Relaxed crystal structures

Bi7FeAl8(BO3)16 (C2), relaxed in r2SCAN:
{"group": "C2", "cell": {"a": 17.359, "b": 11.077, "c": 11.359, "beta": 94.56}, "sites": [["Bi", "2a", 0, 0, 0], ["Bi", "4c", 0.126, 0.2459, 0.7482], ["Bi", "4c", 0.1263, 0.7509, 0.7479], ["Bi", "4c", 0.2494, 0.997, 0.5007], ["Fe", "2a", 0, 0.4529, 0], ["Al", "2b", 0, 0.1212, 0.5], ["Al", "2b", 0, 0.6138, 0.5], ["Al", "4c", 0.1192, 0.3789, 0.2453], ["Al", "4c", 0.1256, 0.8716, 0.2485], ["Al", "4c", 0.2481, 0.6216, 0.9984], ["B", "4c", 0.0033, 0.5474, 0.2537], ["B", "4c", 0.0082, 0.0428, 0.2662], ["B", "4c", 0.1145, 0.2959, 0.4806], ["B", "4c", 0.118, 0.7873, 0.4812], ["B", "4c", 0.1329, 0.2873, 0.0177], ["B", "4c", 0.1338, 0.7965, 0.0135], ["B", "4c", 0.24, 0.5425, 0.2327], ["B", "4c", 0.2437, 0.0416, 0.2352], ["O", "4c", 0.0176, 0.5332, 0.3721], ["O", "4c", 0.0223, 0.0326, 0.3833], ["O", "4c", 0.044, 0.1171, 0.7949], ["O", "4c", 0.0435, 0.4731, 0.1767], ["O", "4c", 0.0482, 0.6226, 0.8048], ["O", "4c", 0.0485, 0.9666, 0.1946], ["O", "4c", 0.0785, 0.2137, 0.5528], ["O", "4c", 0.0788, 0.7079, 0.5512], ["O", "4c", 0.0808, 0.3625, 0.9563], ["O", "4c", 0.0816, 0.8707, 0.9525], ["O", "4c", 0.0946, 0.2933, 0.3641], ["O", "4c", 0.1031, 0.7813, 0.3639], ["O", "4c", 0.1448, 0.2818, 0.1354], ["O", "4c", 0.1481, 0.7851, 0.1306], ["O", "4c", 0.1677, 0.3676, 0.5425], ["O", "4c", 0.1703, 0.8609, 0.5439], ["O", "4c", 0.1721, 0.2105, 0.9467], ["O", "4c", 0.1756, 0.7226, 0.9416], ["O", "4c", 0.1982, 0.4679, 0.3037], ["O", "4c", 0.2038, 0.9628, 0.3054], ["O", "4c", 0.2057, 0.1126, 0.7047], ["O", "4c", 0.2063, 0.6172, 0.7017], ["O", "4c", 0.2254, 0.5342, 0.1157], ["O", "4c", 0.2308, 0.0315, 0.1179]]}

Bi7Al8W(BO3)16 (C2), relaxed in r2SCAN:
{"group": "C2", "cell": {"a": 17.548, "b": 10.689, "c": 11.448, "beta": 95.92}, "sites": [["Bi", "2a", 0, 0, 0], ["Bi", "4c", 0.1265, 0.2471, 0.7453], ["Bi", "4c", 0.1255, 0.7502, 0.7494], ["Bi", "4c", 0.2497, 0.4967, 0.4987], ["Al", "2b", 0, 0.1087, 0.5], ["Al", "2b", 0, 0.6077, 0.5], ["Al", "4c", 0.1207, 0.3654, 0.2452], ["Al", "4c", 0.1251, 0.8632, 0.249], ["Al", "4c", 0.2489, 0.614, 0.9997], ["W", "2a", 0, 0.463, 0], ["B", "4c", 0.0027, 0.5366, 0.2595], ["B", "4c", 0.0063, 0.036, 0.2659], ["B", "4c", 0.1167, 0.2844, 0.4787], ["B", "4c", 0.1184, 0.783, 0.4821], ["B", "4c", 0.1321, 0.7885, 0.0152], ["B", "4c", 0.1352, 0.2903, 0.0122], ["B", "4c", 0.2412, 0.5349, 0.2325], ["B", "4c", 0.2427, 0.0375, 0.2341], ["O", "4c", 0.017, 0.5204, 0.3768], ["O", "4c", 0.0177, 0.0175, 0.3823], ["O", "4c", 0.0421, 0.46, 0.1845], ["O", "4c", 0.045, 0.1157, 0.7941], ["O", "4c", 0.0484, 0.615, 0.8001], ["O", "4c", 0.0482, 0.9621, 0.1946], ["O", "4c", 0.0781, 0.2059, 0.5511], ["O", "4c", 0.078, 0.7055, 0.5525], ["O", "4c", 0.0807, 0.8671, 0.9542], ["O", "4c", 0.0874, 0.3749, 0.9491], ["O", "4c", 0.101, 0.2732, 0.3621], ["O", "4c", 0.1058, 0.7702, 0.3652], ["O", "4c", 0.1414, 0.2733, 0.1286], ["O", "4c", 0.1452, 0.7729, 0.1318], ["O", "4c", 0.1691, 0.3609, 0.5403], ["O", "4c", 0.17, 0.861, 0.5443], ["O", "4c", 0.174, 0.7148, 0.9434], ["O", "4c", 0.1751, 0.2131, 0.9425], ["O", "4c", 0.1982, 0.4611, 0.3024], ["O", "4c", 0.203, 0.9594, 0.3052], ["O", "4c", 0.206, 0.1095, 0.7041], ["O", "4c", 0.2063, 0.6159, 0.7042], ["O", "4c", 0.2296, 0.024, 0.1173], ["O", "4c", 0.2298, 0.5207, 0.1157]]}

Bi8CuAl7(BO3)16 (P1), relaxed in r2SCAN:
{"group": "P1", "cell": {"a": 11.52, "b": 10.211, "c": 10.209, "alpha": 116.69, "beta": 85.29, "gamma": 94.3}, "sites": [["Bi", "1a", 0.75, 0.8884, 0.6384], ["Bi", "1a", 0.248, 0.1355, 0.3908], ["Bi", "1a", 0.7433, 0.3808, 0.1413], ["Bi", "1a", 0.2561, 0.6457, 0.8905], ["Bi", "1a", 0.4968, 0.2671, 0.768], ["Bi", "1a", -0.0003, 0.5136, 0.5165], ["Bi", "1a", 0.5006, 0.7534, 0.2575], ["Bi", "1a", -0.004, 0.0181, 0.0162], ["Cu", "1a", 0.991, 0.3853, 0.8754], ["Al", "1a", 0.5012, 0.626, 0.6209], ["Al", "1a", -0.0003, 0.8751, 0.3776], ["Al", "1a", 0.4968, 0.1163, 0.1261], ["Al", "1a", 0.7555, 0.7399, -0.0016], ["Al", "1a", 0.2477, 0.0061, 0.7558], ["Al", "1a", 0.748, 0.252, 0.5048], ["Al", "1a", 0.2461, 0.4977, 0.2487], ["B", "1a", 0.7597, 0.2946, 0.7956], ["B", "1a", 0.2328, 0.3015, 0.8153], ["B", "1a", 0.2669, 0.5581, 0.5426], ["B", "1a", 0.7342, 0.5442, 0.5576], ["B", "1a", 0.7677, 0.8001, 0.2915], ["B", "1a", 0.2332, 0.7895, 0.305], ["B", "1a", 0.2631, 0.0567, 0.0471], ["B", "1a", 0.7303, 0.0332, 0.0567], ["B", "1a", 0.5238, 0.6716, 0.9112], ["B", "1a", 0.9919, 0.6732, 0.9408], ["B", "1a", 0.015, 0.933, 0.6704], ["B", "1a", 0.4812, 0.9213, 0.6859], ["B", "1a", 0.5152, 0.1829, 0.4213], ["B", "1a", 0.9819, 0.1682, 0.4361], ["B", "1a", 0.012, 0.4322, 0.1708], ["B", "1a", 0.4783, 0.4087, 0.1787], ["O", "1a", 0.3025, 0.1811, 0.7755], ["O", "1a", 0.6913, 0.2691, 0.6788], ["O", "1a", 0.8737, 0.2689, 0.7633], ["O", "1a", 0.1174, 0.2674, 0.8071], ["O", "1a", 0.6998, 0.3369, 0.9283], ["O", "1a", 0.294, 0.4305, 0.847], ["O", "1a", 0.8045, 0.4274, 0.5285], ["O", "1a", 0.1941, 0.5202, 0.4263], ["O", "1a", 0.3827, 0.5581, 0.5132], ["O", "1a", 0.6189, 0.5166, 0.5437], ["O", "1a", 0.2081, 0.5846, 0.6737], ["O", "1a", 0.7954, 0.6742, 0.5893], ["O", "1a", 0.3041, 0.6705, 0.2647], ["O", "1a", 0.6977, 0.7558, 0.1717], ["O", "1a", 0.8837, 0.8034, 0.2661], ["O", "1a", 0.1173, 0.7643, 0.3085], ["O", "1a", 0.7059, 0.8294, 0.4215], ["O", "1a", 0.2939, 0.9184, 0.3299], ["O", "1a", 0.8043, 0.9182, 0.0219], ["O", "1a", 0.1924, 0.0259, 0.9308], ["O", "1a", 0.3787, 0.0438, 0.0182], ["O", "1a", 0.6145, 0.0052, 0.0567], ["O", "1a", 0.2023, 0.0897, 0.1783], ["O", "1a", 0.789, 0.1633, 0.0805], ["O", "1a", 0.07, 0.5639, 0.911], ["O", "1a", 0.4528, 0.6368, 0.7945], ["O", "1a", 0.6401, 0.6674, 0.8853], ["O", "1a", 0.8772, 0.6337, 0.9284], ["O", "1a", 0.4615, 0.6994, 0.041], ["O", "1a", 0.0453, 0.8067, 0.9709], ["O", "1a", 0.5531, 0.8035, 0.6469], ["O", "1a", 0.9443, 0.8939, 0.5522], ["O", "1a", 0.1311, 0.9371, 0.6449], ["O", "1a", 0.3652, 0.8949, 0.6837], ["O", "1a", 0.9536, 0.9549, 0.7987], ["O", "1a", 0.5413, 0.0519, 0.7165], ["O", "1a", 0.0533, 0.0501, 0.3978], ["O", "1a", 0.4436, 0.1423, 0.3037], ["O", "1a", 0.6313, 0.1824, 0.3939], ["O", "1a", 0.8659, 0.1417, 0.4322], ["O", "1a", 0.4543, 0.2131, 0.5521], ["O", "1a", 0.0427, 0.2985, 0.4673], ["O", "1a", 0.549, 0.2902, 0.1416], ["O", "1a", 0.9358, 0.3995, 0.0593], ["O", "1a", 0.1274, 0.4277, 0.1416], ["O", "1a", 0.3623, 0.3841, 0.176], ["O", "1a", 0.9525, 0.4577, 0.302], ["O", "1a", 0.5409, 0.5375, 0.2071]]}

Bi8CuAl7(BO3)16 (P1), relaxed in r2SCAN0:
{"group": "P1", "cell": {"a": 11.452, "b": 10.15, "c": 10.139, "alpha": 115.83, "beta": 85.52, "gamma": 93.98}, "sites": [["Bi", "1a", 0.75, 0.8884, 0.6384], ["Bi", "1a", 0.2483, 0.1359, 0.3906], ["Bi", "1a", 0.7441, 0.3812, 0.1401], ["Bi", "1a", 0.2562, 0.6467, 0.8913], ["Bi", "1a", 0.4972, 0.2672, 0.7674], ["Bi", "1a", -0.0005, 0.5134, 0.5154], ["Bi", "1a", 0.5011, 0.7545, 0.2582], ["Bi", "1a", -0.0035, 0.0192, 0.0164], ["Cu", "1a", 0.9919, 0.3908, 0.879], ["Al", "1a", 0.5011, 0.6301, 0.6246], ["Al", "1a", 0, 0.8789, 0.3808], ["Al", "1a", 0.4974, 0.1211, 0.1293], ["Al", "1a", 0.7559, 0.7446, 0.002], ["Al", "1a", 0.2478, 0.0103, 0.7587], ["Al", "1a", 0.7482, 0.255, 0.5069], ["Al", "1a", 0.2472, 0.5021, 0.253], ["B", "1a", 0.7611, 0.298, 0.7965], ["B", "1a", 0.2322, 0.3048, 0.8188], ["B", "1a", 0.267, 0.5613, 0.5456], ["B", "1a", 0.7339, 0.5464, 0.5594], ["B", "1a", 0.7683, 0.8033, 0.2939], ["B", "1a", 0.2334, 0.7925, 0.3078], ["B", "1a", 0.2638, 0.0602, 0.0489], ["B", "1a", 0.7305, 0.0364, 0.0589], ["B", "1a", 0.5243, 0.6752, 0.914], ["B", "1a", 0.9923, 0.6771, 0.9445], ["B", "1a", 0.0155, 0.9364, 0.6726], ["B", "1a", 0.4811, 0.924, 0.6881], ["B", "1a", 0.5155, 0.1857, 0.4229], ["B", "1a", 0.9818, 0.1704, 0.4374], ["B", "1a", 0.0135, 0.4346, 0.1722], ["B", "1a", 0.4793, 0.4123, 0.182], ["O", "1a", 0.3022, 0.1847, 0.7775], ["O", "1a", 0.6914, 0.2699, 0.68], ["O", "1a", 0.8759, 0.2793, 0.7659], ["O", "1a", 0.1162, 0.2723, 0.8142], ["O", "1a", 0.7016, 0.3367, 0.9285], ["O", "1a", 0.2923, 0.4331, 0.8484], ["O", "1a", 0.8047, 0.4296, 0.5291], ["O", "1a", 0.1943, 0.5225, 0.4294], ["O", "1a", 0.3828, 0.5642, 0.5172], ["O", "1a", 0.6184, 0.5203, 0.5493], ["O", "1a", 0.2093, 0.5862, 0.6764], ["O", "1a", 0.7942, 0.6758, 0.5891], ["O", "1a", 0.3048, 0.674, 0.2674], ["O", "1a", 0.6982, 0.7591, 0.1747], ["O", "1a", 0.8844, 0.8083, 0.2693], ["O", "1a", 0.1176, 0.7681, 0.3136], ["O", "1a", 0.7075, 0.8318, 0.4237], ["O", "1a", 0.293, 0.9209, 0.3311], ["O", "1a", 0.8048, 0.9218, 0.0237], ["O", "1a", 0.1926, 0.0281, 0.9328], ["O", "1a", 0.3797, 0.0514, 0.021], ["O", "1a", 0.6147, 0.0096, 0.0613], ["O", "1a", 0.204, 0.091, 0.1796], ["O", "1a", 0.7883, 0.1659, 0.0811], ["O", "1a", 0.0704, 0.5677, 0.9142], ["O", "1a", 0.453, 0.64, 0.7978], ["O", "1a", 0.6407, 0.6737, 0.889], ["O", "1a", 0.8775, 0.6382, 0.9342], ["O", "1a", 0.4632, 0.7014, 0.0435], ["O", "1a", 0.0447, 0.8098, 0.9729], ["O", "1a", 0.5532, 0.8064, 0.6484], ["O", "1a", 0.9444, 0.8966, 0.5548], ["O", "1a", 0.1315, 0.9433, 0.6478], ["O", "1a", 0.365, 0.8989, 0.6881], ["O", "1a", 0.9552, 0.9568, 0.8007], ["O", "1a", 0.5403, 0.054, 0.7173], ["O", "1a", 0.0536, 0.0528, 0.399], ["O", "1a", 0.4437, 0.1447, 0.3058], ["O", "1a", 0.6316, 0.188, 0.3963], ["O", "1a", 0.8658, 0.1447, 0.4347], ["O", "1a", 0.4557, 0.214, 0.5533], ["O", "1a", 0.0417, 0.3004, 0.4678], ["O", "1a", 0.5504, 0.2942, 0.1441], ["O", "1a", 0.938, 0.4005, 0.0596], ["O", "1a", 0.1292, 0.4337, 0.1451], ["O", "1a", 0.3633, 0.3888, 0.1824], ["O", "1a", 0.9543, 0.4581, 0.3024], ["O", "1a", 0.5408, 0.5406, 0.2085]]}

Bi8Al7Cr(BO3)16 (P1), relaxed in r2SCAN:
{"group": "P1", "cell": {"a": 11.498, "b": 10.187, "c": 10.209, "alpha": 116.81, "beta": 85.16, "gamma": 93.85}, "sites": [["Bi", "1a", 0.75, 0.8884, 0.6384], ["Bi", "1a", 0.2519, 0.1338, 0.3919], ["Bi", "1a", 0.7432, 0.3743, 0.1378], ["Bi", "1a", 0.271, 0.6504, 0.89], ["Bi", "1a", 0.4965, 0.2669, 0.7674], ["Bi", "1a", 0.0017, 0.5127, 0.5152], ["Bi", "1a", 0.506, 0.7456, 0.2521], ["Bi", "1a", -0.0041, 0.029, 0.0216], ["Cr", "1a", 0.9915, 0.4076, 0.8807], ["Al", "1a", 0.5062, 0.6213, 0.6135], ["Al", "1a", 0.004, 0.8748, 0.3816], ["Al", "1a", 0.4989, 0.1071, 0.1218], ["Al", "1a", 0.7673, 0.7297, -0.0033], ["Al", "1a", 0.2477, 0.0103, 0.7585], ["Al", "1a", 0.7512, 0.2497, 0.5038], ["Al", "1a", 0.2484, 0.4947, 0.2483], ["B", "1a", 0.7618, 0.2946, 0.7927], ["B", "1a", 0.2323, 0.3064, 0.8125], ["B", "1a", 0.2689, 0.5571, 0.5437], ["B", "1a", 0.7385, 0.5425, 0.5536], ["B", "1a", 0.7737, 0.7936, 0.2904], ["B", "1a", 0.2377, 0.7859, 0.3039], ["B", "1a", 0.2639, 0.0589, 0.0496], ["B", "1a", 0.7325, 0.0228, 0.0524], ["B", "1a", 0.538, 0.6598, 0.9036], ["B", "1a", 1.0075, 0.6857, 0.9581], ["B", "1a", 0.0149, 0.9369, 0.6747], ["B", "1a", 0.4807, 0.9199, 0.6854], ["B", "1a", 0.5191, 0.1799, 0.4188], ["B", "1a", 0.9859, 0.1672, 0.4372], ["B", "1a", 0.0131, 0.4304, 0.1708], ["B", "1a", 0.4803, 0.4005, 0.1755], ["O", "1a", 0.301, 0.1836, 0.774], ["O", "1a", 0.6919, 0.2637, 0.6758], ["O", "1a", 0.8772, 0.2796, 0.7633], ["O", "1a", 0.116, 0.2834, 0.8052], ["O", "1a", 0.7009, 0.3346, 0.9259], ["O", "1a", 0.3002, 0.4319, 0.8429], ["O", "1a", 0.8081, 0.4264, 0.5311], ["O", "1a", 0.1965, 0.5193, 0.4272], ["O", "1a", 0.3848, 0.5555, 0.5126], ["O", "1a", 0.6246, 0.5135, 0.5288], ["O", "1a", 0.2112, 0.5851, 0.6761], ["O", "1a", 0.7985, 0.674, 0.5902], ["O", "1a", 0.3093, 0.6653, 0.2604], ["O", "1a", 0.7061, 0.7422, 0.1677], ["O", "1a", 0.8901, 0.7998, 0.2674], ["O", "1a", 0.1221, 0.7624, 0.3162], ["O", "1a", 0.7093, 0.8267, 0.4198], ["O", "1a", 0.2978, 0.9133, 0.3229], ["O", "1a", 0.8094, 0.9106, 0.0226], ["O", "1a", 0.1931, 0.0345, 0.9354], ["O", "1a", 0.3791, 0.0357, 0.0174], ["O", "1a", 0.6168, -0.0064, 0.0516], ["O", "1a", 0.2043, 0.0965, 0.1827], ["O", "1a", 0.7892, 0.1533, 0.0723], ["O", "1a", 0.0889, 0.5845, 0.9422], ["O", "1a", 0.4678, 0.6272, 0.7872], ["O", "1a", 0.6549, 0.6537, 0.8793], ["O", "1a", 0.8953, 0.6258, 0.934], ["O", "1a", 0.4736, 0.6872, 0.0327], ["O", "1a", 0.0494, 0.8205, 0.9821], ["O", "1a", 0.5536, 0.8009, 0.6431], ["O", "1a", 0.9447, 0.8961, 0.5558], ["O", "1a", 0.131, 0.9408, 0.6488], ["O", "1a", 0.3645, 0.8951, 0.6856], ["O", "1a", 0.9531, 0.9599, 0.8033], ["O", "1a", 0.5407, 0.0503, 0.7169], ["O", "1a", 0.058, 0.0487, 0.3999], ["O", "1a", 0.4476, 0.137, 0.3012], ["O", "1a", 0.6355, 0.1807, 0.3912], ["O", "1a", 0.8702, 0.1394, 0.428], ["O", "1a", 0.4576, 0.2113, 0.5499], ["O", "1a", 0.046, 0.2985, 0.4721], ["O", "1a", 0.551, 0.2804, 0.1353], ["O", "1a", 0.939, 0.4022, 0.0584], ["O", "1a", 0.1291, 0.4255, 0.1431], ["O", "1a", 0.3642, 0.3781, 0.1743], ["O", "1a", 0.9528, 0.4507, 0.3006], ["O", "1a", 0.5438, 0.5292, 0.2057]]}

Bi7CoAl8(BO3)16 (C2), relaxed in r2SCAN:
{"group": "C2", "cell": {"a": 17.386, "b": 10.924, "c": 11.401, "beta": 95.02}, "sites": [["Bi", "2a", 0, 0, 0], ["Bi", "4c", 0.1254, 0.7499, 0.7484], ["Bi", "4c", 0.1259, 0.2478, 0.7466], ["Bi", "4c", 0.2493, 0.9973, 0.4994], ["Co", "2a", 0, 0.4481, 0], ["Al", "2b", 0, 0.1167, 0.5], ["Al", "2b", 0, 0.6099, 0.5], ["Al", "4c", 0.12, 0.3745, 0.2468], ["Al", "4c", 0.125, 0.8677, 0.2484], ["Al", "4c", 0.2486, 0.619, 0.9993], ["B", "4c", 0.0032, 0.5418, 0.2552], ["B", "4c", 0.0076, 0.0407, 0.2661], ["B", "4c", 0.1158, 0.2918, 0.481], ["B", "4c", 0.118, 0.7851, 0.4813], ["B", "4c", 0.133, 0.7931, 0.014], ["B", "4c", 0.1352, 0.2898, 0.0187], ["B", "4c", 0.2407, 0.5412, 0.2337], ["B", "4c", 0.2433, 0.0394, 0.2339], ["O", "4c", 0.0171, 0.5269, 0.3736], ["O", "4c", 0.0208, 0.0274, 0.3829], ["O", "4c", 0.0423, 0.4647, 0.1802], ["O", "4c", 0.0441, 0.1177, 0.7944], ["O", "4c", 0.047, 0.6206, 0.8029], ["O", "4c", 0.0481, 0.9647, 0.1944], ["O", "4c", 0.0782, 0.2113, 0.5533], ["O", "4c", 0.0786, 0.7059, 0.5515], ["O", "4c", 0.0813, 0.8695, 0.9531], ["O", "4c", 0.0842, 0.3708, 0.9593], ["O", "4c", 0.0985, 0.2847, 0.3645], ["O", "4c", 0.1037, 0.7767, 0.3642], ["O", "4c", 0.1459, 0.2787, 0.1355], ["O", "4c", 0.1467, 0.7799, 0.1308], ["O", "4c", 0.1681, 0.3659, 0.5433], ["O", "4c", 0.1702, 0.8607, 0.5434], ["O", "4c", 0.1731, 0.2136, 0.9458], ["O", "4c", 0.1749, 0.7192, 0.9421], ["O", "4c", 0.1981, 0.4675, 0.3045], ["O", "4c", 0.2033, 0.9609, 0.3045], ["O", "4c", 0.2059, 0.1141, 0.7036], ["O", "4c", 0.2058, 0.6152, 0.7035], ["O", "4c", 0.2283, 0.5297, 0.1168], ["O", "4c", 0.2299, 0.0283, 0.1168]]}

Bi8NiAl7(BO3)16 (C2), relaxed in r2SCAN:
{"group": "C2", "cell": {"a": 17.4, "b": 10.808, "c": 11.515, "beta": 95.39}, "sites": [["Bi", "2a", 0, 0, 0], ["Bi", "2a", 0, 0.4965, 0], ["Bi", "4c", 0.1247, 0.7493, 0.749], ["Bi", "4c", 0.126, 0.2502, 0.7528], ["Bi", "4c", 0.2479, 0.0022, 0.5013], ["Ni", "2b", 0, 0.1177, 0.5], ["Al", "2b", 0, 0.6142, 0.5], ["Al", "4c", 0.1247, 0.3642, 0.2516], ["Al", "4c", 0.1253, 0.8654, 0.2502], ["Al", "4c", 0.2489, 0.6136, 0.9986], ["B", "4c", 0.0062, 0.5366, 0.2667], ["B", "4c", 0.0078, 0.0379, 0.2667], ["B", "4c", 0.118, 0.7879, 0.483], ["B", "4c", 0.1193, 0.2924, 0.4855], ["B", "4c", 0.1317, 0.2846, 0.0192], ["B", "4c", 0.1325, 0.7896, 0.0166], ["B", "4c", 0.242, 0.5379, 0.2318], ["B", "4c", 0.2433, 0.0391, 0.2348], ["O", "4c", 0.0196, 0.5242, 0.3828], ["O", "4c", 0.0225, 0.017, 0.3822], ["O", "4c", 0.0425, 0.1186, 0.7912], ["O", "4c", 0.0454, 0.6136, 0.7945], ["O", "4c", 0.0463, 0.459, 0.1959], ["O", "4c", 0.0471, 0.9609, 0.1943], ["O", "4c", 0.0777, 0.7109, 0.5539], ["O", "4c", 0.0806, 0.2171, 0.56], ["O", "4c", 0.0807, 0.3624, 0.9573], ["O", "4c", 0.081, 0.8673, 0.9558], ["O", "4c", 0.1057, 0.2751, 0.3701], ["O", "4c", 0.1062, 0.7739, 0.3668], ["O", "4c", 0.1445, 0.2725, 0.1354], ["O", "4c", 0.1457, 0.7762, 0.1326], ["O", "4c", 0.1689, 0.8658, 0.5448], ["O", "4c", 0.1703, 0.3718, 0.5447], ["O", "4c", 0.1713, 0.2065, 0.9484], ["O", "4c", 0.1725, 0.7129, 0.945], ["O", "4c", 0.2024, 0.4617, 0.3042], ["O", "4c", 0.2018, 0.9637, 0.3054], ["O", "4c", 0.2057, 0.115, 0.7084], ["O", "4c", 0.2066, 0.6184, 0.7039], ["O", "4c", 0.2281, 0.5244, 0.1158], ["O", "4c", 0.2329, 0.0228, 0.1188]]}

Bi8MnAl7(BO3)16 (C2), relaxed in r2SCAN:
{"group": "C2", "cell": {"a": 17.348, "b": 10.701, "c": 11.487, "beta": 94.95}, "sites": [["Bi", "2a", 0, 0, 0], ["Bi", "2a", 0, 0.4815, 0], ["Bi", "4c", 0.1231, 0.7436, 0.7496], ["Bi", "4c", 0.1316, 0.2469, 0.7622], ["Bi", "4c", 0.2486, 0.9991, 0.5015], ["Mn", "2b", 0, 0.1143, 0.5], ["Al", "2b", 0, 0.6082, 0.5], ["Al", "4c", 0.1222, 0.3486, 0.2592], ["Al", "4c", 0.1221, 0.862, 0.2512], ["Al", "4c", 0.2439, 0.5993, 0.9973], ["B", "4c", 0.0048, 0.028, 0.7356], ["B", "4c", 0.0057, 0.5244, 0.2679], ["B", "4c", 0.1154, 0.2917, 0.4968], ["B", "4c", 0.1175, 0.7832, 0.4851], ["B", "4c", 0.1308, 0.7831, 0.0184], ["B", "4c", 0.1338, 0.2689, 0.0275], ["B", "4c", 0.2388, 0.5277, 0.2333], ["B", "4c", 0.244, 0.0322, 0.236], ["O", "4c", 0.0066, 0.0002, 0.6212], ["O", "4c", 0.022, 0.5167, 0.3839], ["O", "4c", 0.0428, 0.4401, 0.198], ["O", "4c", 0.0426, 0.9559, 0.1978], ["O", "4c", 0.0454, 0.6023, 0.7938], ["O", "4c", 0.0471, 0.1154, 0.8003], ["O", "4c", 0.0713, 0.2289, 0.5748], ["O", "4c", 0.0778, 0.704, 0.5564], ["O", "4c", 0.082, 0.8655, 0.9578], ["O", "4c", 0.0831, 0.347, 0.964], ["O", "4c", 0.1031, 0.7712, 0.3691], ["O", "4c", 0.1045, 0.2619, 0.3821], ["O", "4c", 0.1434, 0.7701, 0.1348], ["O", "4c", 0.1437, 0.2545, 0.1439], ["O", "4c", 0.1684, 0.7019, 0.9466], ["O", "4c", 0.1695, 0.3699, 0.5507], ["O", "4c", 0.1699, 0.8599, 0.5456], ["O", "4c", 0.1753, 0.1932, 0.9564], ["O", "4c", 0.1983, 0.9621, 0.3063], ["O", "4c", 0.1988, 0.4523, 0.3075], ["O", "4c", 0.2084, 0.1065, 0.709], ["O", "4c", 0.2076, 0.615, 0.7033], ["O", "4c", 0.2246, 0.5119, 0.1174], ["O", "4c", 0.2399, 0.0069, 0.121]]}

Bi7Al8Mo(BO3)16 (C2), relaxed in r2SCAN:
{"group": "C2", "cell": {"a": 17.44, "b": 10.884, "c": 11.418, "beta": 95.12}, "sites": [["Bi", "2a", 0, 0, 0], ["Bi", "4c", 0.1254, 0.7501, 0.7503], ["Bi", "4c", 0.1256, 0.2478, 0.7468], ["Bi", "4c", 0.2499, 0.9977, 0.5017], ["Al", "2b", 0, 0.1154, 0.5], ["Al", "2b", 0, 0.6133, 0.5], ["Al", "4c", 0.1214, 0.3717, 0.2454], ["Al", "4c", 0.1254, 0.8682, 0.2495], ["Al", "4c", 0.25, 0.1193, 0.0005], ["Mo", "2a", 0, 0.4728, 0], ["B", "4c", 0.0042, 0.5426, 0.2575], ["B", "4c", 0.007, 0.0393, 0.2661], ["B", "4c", 0.1161, 0.2902, 0.4796], ["B", "4c", 0.1181, 0.787, 0.4827], ["B", "4c", 0.1321, 0.2905, 0.0129], ["B", "4c", 0.1333, 0.7926, 0.0155], ["B", "4c", 0.2417, 0.539, 0.2324], ["B", "4c", 0.2426, 0.041, 0.2344], ["O", "4c", 0.0171, 0.5293, 0.3751], ["O", "4c", 0.02, 0.0255, 0.3828], ["O", "4c", 0.0447, 0.116, 0.7945], ["O", "4c", 0.0456, 0.4686, 0.1837], ["O", "4c", 0.0478, 0.6168, 0.8047], ["O", "4c", 0.0478, 0.9635, 0.1946], ["O", "4c", 0.0783, 0.2102, 0.5516], ["O", "4c", 0.0782, 0.7087, 0.553], ["O", "4c", 0.0812, 0.8682, 0.9543], ["O", "4c", 0.0822, 0.369, 0.9494], ["O", "4c", 0.0987, 0.2832, 0.363], ["O", "4c", 0.1049, 0.7769, 0.3656], ["O", "4c", 0.1419, 0.2785, 0.13], ["O", "4c", 0.1469, 0.7795, 0.1322], ["O", "4c", 0.1689, 0.3644, 0.5411], ["O", "4c", 0.1696, 0.8633, 0.5451], ["O", "4c", 0.1727, 0.2137, 0.9431], ["O", "4c", 0.175, 0.7184, 0.9436], ["O", "4c", 0.2002, 0.463, 0.3027], ["O", "4c", 0.2031, 0.9628, 0.3057], ["O", "4c", 0.2057, 0.1126, 0.7045], ["O", "4c", 0.2061, 0.6173, 0.704], ["O", "4c", 0.2286, 0.0299, 0.1175], ["O", "4c", 0.2287, 0.5281, 0.1155]]}
